Relaxed crystal structures

Os2TiAl (Fm-3m), relaxed in PBEsol:
{"group": "Fm-3m", "cell": {"a": 6.062}, "sites": [["Al", "4a", 0, 0, 0], ["Ti", "4b", 0.5, 0.5, 0.5], ["Os", "8c", 0.25, 0.25, 0.25]]}

Ti4Al7B24 (P6mm), relaxed in r2SCAN:
{"group": "P6mm", "cell": {"a": 5.975, "c": 9.774}, "sites": [["Ti", "1a", 0, 0, 0], ["Ti", "3c", 0.5, 0, -0.0065], ["Al", "3c", 0.5, 0, 0.3265], ["Al", "1a", 0, 0, 0.6503], ["Al", "3c", 0.5, 0, 0.658], ["B", "2b", "1/3", "2/3", 0.1601], ["B", "6e", 0.1667, 0.8333, 0.1631], ["B", "2b", "1/3", "2/3", 0.4989], ["B", "6e", 0.1667, 0.8333, 0.4924], ["B", "2b", "1/3", "2/3", 0.8239], ["B", "6e", 0.166, 0.834, 0.8242]]}

TiAl2B6 (P6/mmm), relaxed in r2SCAN:
{"group": "P6/mmm", "cell": {"a": 2.987, "c": 9.866}, "sites": [["Ti", "1a", 0, 0, 0], ["Al", "2e", 0, 0, 0.3324], ["B", "4h", "1/3", "2/3", 0.1702], ["B", "2d", "1/3", "2/3", 0.5]]}

TiAl2B6 (P6/mmm), relaxed in r2SCAN:
{"group": "P6/mmm", "cell": {"a": 3.001, "c": 29.319}, "sites": [["Ti", "1a", 0, 0, 0], ["Ti", "2e", 0, 0, 0.1099], ["Al", "2e", 0, 0, 0.2213], ["Al", "2e", 0, 0, 0.333], ["Al", "2e", 0, 0, 0.4444], ["B", "4h", "1/3", "2/3", 0.0551], ["B", "4h", "1/3", "2/3", 0.1673], ["B", "4h", "1/3", "2/3", 0.2781], ["B", "4h", "1/3", "2/3", 0.3891], ["B", "2d", "1/3", "2/3", 0.5]]}

Ti5Al8B26 (P6/mmm), relaxed in r2SCAN:
{"group": "P6/mmm", "cell": {"a": 3.004, "c": 42.336}, "sites": [["Ti", "1a", 0, 0, 0], ["Ti", "2e", 0, 0, 0.0765], ["Ti", "2e", 0, 0, 0.1523], ["Al", "2e", 0, 0, 0.2296], ["Al", "2e", 0, 0, 0.307], ["Al", "2e", 0, 0, 0.3842], ["Al", "2e", 0, 0, 0.4614], ["B", "4h", "1/3", "2/3", 0.0382], ["B", "4h", "1/3", "2/3", 0.1145], ["B", "4h", "1/3", "2/3", 0.1921], ["B", "4h", "1/3", "2/3", 0.2688], ["B", "4h", "1/3", "2/3", 0.3458], ["B", "4h", "1/3", "2/3", 0.4229], ["B", "2d", "1/3", "2/3", 0.5]]}
